Relaxed structures from a DFT study of a free-standing (110) film of 8 cation layers cut from monoclinic (P21/c) Hf0.5Zr0.5O2; Hf and Zr in alternate planes, at +3% biaxial strain, bare

They can include metastable forms, forms that only their symmetry keeps from distorting, and reference structures, such as a clean host or a free molecule. Many lattices were held, and may come from another functional. Learned potentials proposed many of the starting structures, and made any amorphous part.

A bulk crystal (2 Hf, 8 O and 2 Zr atoms), relaxed in r2SCAN+rVV10 with the lattice of the film's plane held:
12
Lattice="5.4275 0 0 -0.8417 7.4666 0 -0.8779 3.6659 3.5513" pbc="T T T"
O 2.163 2.592 0.743
O 4.897 2.602 0.675
O 3.777 7.008 0.883
Zr 0.962 4.414 0.966
Hf 0.053 8.325 1.146
O 1.03 6.492 1.347
O 2.693 4.665 2.197
Zr 3.645 2.811 2.415
Hf 2.732 6.723 2.59
O -0.052 4.125 2.691
O 1.54 8.524 2.789
O -1.194 8.514 2.865

A film (8 Hf, 32 O and 8 Zr atoms), relaxed in r2SCAN+rVV10:
48
Lattice="5.4275 0 0 -0.8417 7.4666 0 0 0 26.7" pbc="T T F"
O 3.289 2.394 7.015
O 0.366 2.331 7.085
O 2.146 6.849 7.138
O -0.664 6.203 7.347
Zr 4.633 4.069 7.38
Hf 4.516 0.647 7.523
O 0.891 4.395 8.449
Zr 1.897 2.512 8.558
Hf 1.015 6.472 8.683
O 0.618 0.711 9.023
O 3.54 3.985 8.963
O 3.329 0.855 9.172
O 2.192 6.035 10.447
O 1.936 2.941 10.637
O -0.557 5.983 10.577
Zr 4.56 0.328 10.821
Hf 3.626 4.269 10.992
O 4.627 2.442 11.127
O 0.854 0.609 12.004
Zr 0.945 6.21 12.176
Hf 0.895 2.676 12.341
O 3.528 0.048 12.509
O -0.311 4.455 12.606
O 2.369 4.441 12.664
O 2.172 2.196 14.019
O 4.852 2.18 14.078
O 1.034 6.607 14.214
Zr 3.643 3.987 14.352
Hf 3.591 0.444 14.529
O 3.71 6.073 14.693
O -0.064 4.241 15.56
Zr 0.91 2.385 15.699
Hf -0.021 6.33 15.887
O 5.091 0.653 16.119
O 2.626 3.725 16.072
O 2.343 0.596 16.243
O 1.221 5.78 17.526
O 1.027 2.68 17.735
O 3.937 5.921 17.676
Zr 3.525 0.177 18.011
Hf 2.64 4.133 18.136
O 3.665 2.283 18.206
Zr 0.037 5.987 19.204
Hf -0.104 2.592 19.29
O 5.226 0.504 19.366
O 4.156 4.296 19.615
O 1.579 7.251 19.577
O 1.253 4.227 19.685
